Relaxed structures: I4/mmm Ba2SnO4(001) on P42/nmc ZrO2(001)

4 cells of Ba2SnO4(001) on 5 of ZrO2(001), with [100] along [120]; the film is strained by −3.0% and −3.0% in the plane and +2.5% along its normal. The learned potential PET-MAD placed the film on the substrate, for up to three pairs of terminations. DFT then relaxed up to 6 Å on each side of the interface, with the rest of the substrate held and the rest of the film rigid, and the same atoms of each slab alone.

The interface (24 Ba, 118 O, 12 Sn and 35 Zr atoms), relaxed in r2SCAN+rVV10:
189
Lattice="3.5958 7.1917 0 -7.1917 3.5958 0 0 0 51.2" pbc="T T F"
O -5.412 3.603 6.521
O -1.817 3.603 6.521
O 1.779 3.603 6.521
O -1.817 7.199 6.521
O 1.779 7.199 6.521
Zr -1.815 1.804 7.469
Zr -5.41 5.4 7.469
Zr -1.815 5.4 7.469
Zr 1.781 5.4 7.469
Zr -1.815 8.995 7.469
O -3.612 1.808 8.406
O -0.016 1.808 8.406
O -3.612 5.404 8.406
O -0.016 5.404 8.406
O -3.612 9 8.406
O -5.41 3.605 9.138
O -1.815 3.605 9.138
O 1.781 3.605 9.138
O -1.815 7.201 9.138
O 1.781 7.201 9.138
Zr -3.615 3.597 10.108
Zr -0.019 3.597 10.108
Zr -3.615 7.193 10.108
Zr -0.019 7.193 10.108
Zr 3.577 7.193 10.108
O -0.006 1.799 11.114
O -3.602 5.395 11.114
O -0.006 5.395 11.114
O -3.602 8.991 11.114
O -0.006 8.991 11.114
O -5.395 3.596 11.718
O -1.799 3.596 11.718
O 1.796 3.596 11.718
O -1.8 7.192 11.718
O 1.796 7.192 11.718
Zr -1.798 1.798 12.728
Zr -5.394 5.394 12.728
Zr -1.798 5.394 12.728
Zr 1.798 5.394 12.728
Zr -1.798 8.99 12.728
O -3.596 1.798 13.769
O 0 1.798 13.769
O -3.596 5.394 13.769
O 0 5.394 13.769
O -3.596 8.99 13.769
O -5.394 3.596 14.288
O -1.798 3.596 14.288
O 1.798 3.596 14.288
O -1.798 7.192 14.288
O 1.798 7.192 14.288
Zr 0 0 15.329
Zr -3.596 3.596 15.329
Zr 0 3.596 15.329
Zr -3.596 7.192 15.329
Zr 0 7.192 15.329
O -3.596 1.798 16.37
O 0 1.798 16.37
O -3.596 5.394 16.37
O 0 5.394 16.37
O -3.596 8.99 16.37
O -5.394 3.596 16.888
O -1.798 3.596 16.888
O 1.798 3.596 16.888
O -1.798 7.192 16.888
O 1.798 7.192 16.888
Zr -1.798 1.798 17.929
Zr -5.394 5.394 17.929
Zr -1.798 5.394 17.929
Zr 1.798 5.394 17.929
Zr -1.798 8.99 17.929
O -3.596 1.799 18.946
O -0.004 1.798 18.946
O -3.599 5.394 18.937
O 0 5.386 18.942
O -3.599 8.976 18.947
O -5.4 3.59 19.532
O -1.799 3.592 19.548
O 1.792 3.592 19.548
O -1.799 7.193 19.536
O 1.796 7.192 19.557
Zr -7.185 3.602 20.548
Zr -3.601 3.566 20.546
Zr -3.596 7.222 20.544
Zr -0.001 3.591 20.55
Zr -0.005 7.212 20.55
O -0.019 1.793 21.526
O -3.637 5.391 21.507
O -0.059 5.404 21.52
O -3.65 9.012 21.521
O -0.067 8.982 21.515
O -5.42 3.573 22.236
O -1.894 7.227 22.232
O -1.862 3.548 22.262
O 1.75 3.621 22.268
O 1.713 7.217 22.323
Zr -5.386 5.381 23.148
Zr -1.895 5.398 23.109
Zr 1.648 5.407 23.229
Zr -1.896 8.996 23.212
Zr -1.79 1.802 23.286
O 0.072 1.781 24.129
O -0.179 5.32 24.114
O -3.62 5.416 24.142
O -0.065 8.938 24.127
O -3.721 9.096 24.129
O -1.179 2.088 26.806
O -4.719 3.867 26.833
O 0.794 5.692 26.837
O -2.86 7.484 26.84
Ba -2.016 4.801 26.904
Ba -5.595 6.564 26.906
Ba -0.192 8.376 26.934
Ba -3.773 10.16 26.895
Sn -1.109 2.092 28.905
O -2.873 3.054 28.933
Sn -4.703 3.885 28.915
O -0.138 3.853 28.859
O -6.521 4.753 28.887
O -3.849 5.707 28.884
Sn 0.722 5.677 28.91
O -1.113 6.505 28.908
Sn -2.881 7.473 28.919
O -4.653 8.416 28.939
O 1.555 7.508 28.963
O -1.944 9.252 28.957
Ba -1.99 4.782 30.929
Ba -5.591 6.581 30.925
Ba -0.194 8.377 30.935
Ba -3.792 10.18 30.928
O -1.085 2.106 31.015
O -4.706 3.904 31.019
O 0.698 5.662 31.017
O -2.879 7.456 31.023
O -1.993 4.78 33.598
O -5.589 6.578 33.598
O -0.196 8.376 33.598
O -3.791 10.174 33.598
Ba -1.094 2.086 33.694
Ba -4.69 3.884 33.694
Ba 0.704 5.682 33.694
Ba -2.892 7.48 33.694
O -2.892 2.983 35.708
O -0.195 3.883 35.707
O -6.488 4.781 35.708
Sn -1.993 4.781 35.707
O -3.791 5.681 35.707
Sn -5.589 6.579 35.707
O -1.094 6.579 35.708
O 1.603 7.478 35.707
O -4.69 8.377 35.708
Sn -0.195 8.377 35.707
O -1.993 9.276 35.707
Sn -3.791 10.175 35.707
Ba -1.094 2.087 37.719
Ba -4.69 3.885 37.719
Ba 0.704 5.682 37.719
Ba -2.892 7.48 37.719
O -1.993 4.781 37.818
O -5.589 6.579 37.818
O -0.195 8.377 37.818
O -3.791 10.175 37.818
O -1.095 2.089 40.387
O -4.691 3.887 40.387
O 0.703 5.685 40.387
O -2.893 7.482 40.387
Ba -1.996 4.785 40.486
Ba -5.592 6.582 40.486
Ba -0.198 8.38 40.486
Ba -3.794 10.178 40.486
Sn -1.095 2.088 42.495
O -2.894 2.985 42.495
Sn -4.691 3.886 42.495
O -0.195 3.885 42.495
O -6.489 4.783 42.495
O -3.791 5.683 42.495
Sn 0.703 5.684 42.495
O -1.096 6.581 42.495
Sn -2.893 7.482 42.495
O 1.603 7.481 42.495
O -4.691 8.379 42.495
O -1.993 9.279 42.495
Ba -1.992 4.787 44.509
Ba -5.588 6.585 44.509
Ba -0.194 8.383 44.509
Ba -3.79 10.181 44.509
O -1.094 2.087 44.569
O -4.69 3.885 44.569
O 0.704 5.683 44.569
O -2.892 7.481 44.569

The strained slab of I4/mmm Ba2SnO4(001) alone (24 Ba, 48 O and 12 Sn atoms), relaxed in r2SCAN+rVV10:
84
Lattice="3.5958 7.1917 0 -7.1917 3.5958 0 0 0 32" pbc="T T F"
O -1.093 2.083 7.129
O -4.69 3.881 7.13
O 0.704 5.679 7.129
O -2.891 7.477 7.129
Ba -1.992 4.779 7.185
Ba -5.588 6.577 7.184
Ba -0.194 8.375 7.184
Ba -3.79 10.173 7.184
Sn -1.094 2.083 9.204
O -2.806 3.153 9.204
O -0.023 3.795 9.204
Sn -4.689 3.881 9.204
O -6.573 4.609 9.204
Sn 0.705 5.678 9.204
O -3.962 5.764 9.204
O -1.179 6.406 9.204
Sn -2.891 7.476 9.204
O 1.432 7.562 9.204
O -4.603 8.547 9.204
O -1.821 9.189 9.204
Ba -1.992 4.779 11.236
Ba -5.588 6.577 11.236
Ba -0.194 8.375 11.236
Ba -3.79 10.173 11.236
O -1.094 2.083 11.314
O -4.689 3.881 11.314
O 0.704 5.679 11.314
O -2.892 7.476 11.314
O -1.993 4.776 13.907
O -5.588 6.574 13.907
O -0.195 8.371 13.907
O -3.791 10.169 13.907
Ba -1.093 2.081 14.003
Ba -4.689 3.879 14.003
Ba 0.705 5.677 14.003
Ba -2.891 7.475 14.003
O -2.891 2.978 16.017
O -0.194 3.878 16.016
O -6.487 4.776 16.017
Sn -1.992 4.776 16.016
O -3.79 5.676 16.016
Sn -5.588 6.574 16.016
O -1.093 6.574 16.017
O 1.604 7.474 16.016
O -4.689 8.372 16.017
Sn -0.194 8.372 16.016
O -1.992 9.272 16.016
Sn -3.79 10.17 16.016
Ba -1.093 2.082 18.029
Ba -4.689 3.88 18.029
Ba 0.705 5.678 18.029
Ba -2.891 7.476 18.029
O -1.992 4.776 18.127
O -5.588 6.574 18.127
O -0.194 8.372 18.127
O -3.79 10.17 18.127
O -1.094 2.084 20.696
O -4.69 3.882 20.696
O 0.704 5.68 20.696
O -2.892 7.478 20.696
Ba -1.995 4.78 20.795
Ba -5.591 6.578 20.795
Ba -0.197 8.376 20.795
Ba -3.793 10.174 20.795
Sn -1.094 2.083 22.804
O -2.893 2.98 22.804
Sn -4.69 3.881 22.804
O -0.194 3.88 22.804
O -6.488 4.778 22.804
O -3.79 5.678 22.804
Sn 0.704 5.679 22.804
O -1.095 6.576 22.804
Sn -2.892 7.477 22.804
O 1.604 7.476 22.804
O -4.691 8.374 22.804
O -1.992 9.274 22.804
Ba -1.991 4.782 24.818
Ba -5.587 6.58 24.818
Ba -0.193 8.378 24.818
Ba -3.789 10.176 24.818
O -1.093 2.082 24.878
O -4.689 3.88 24.878
O 0.705 5.678 24.878
O -2.891 7.476 24.878
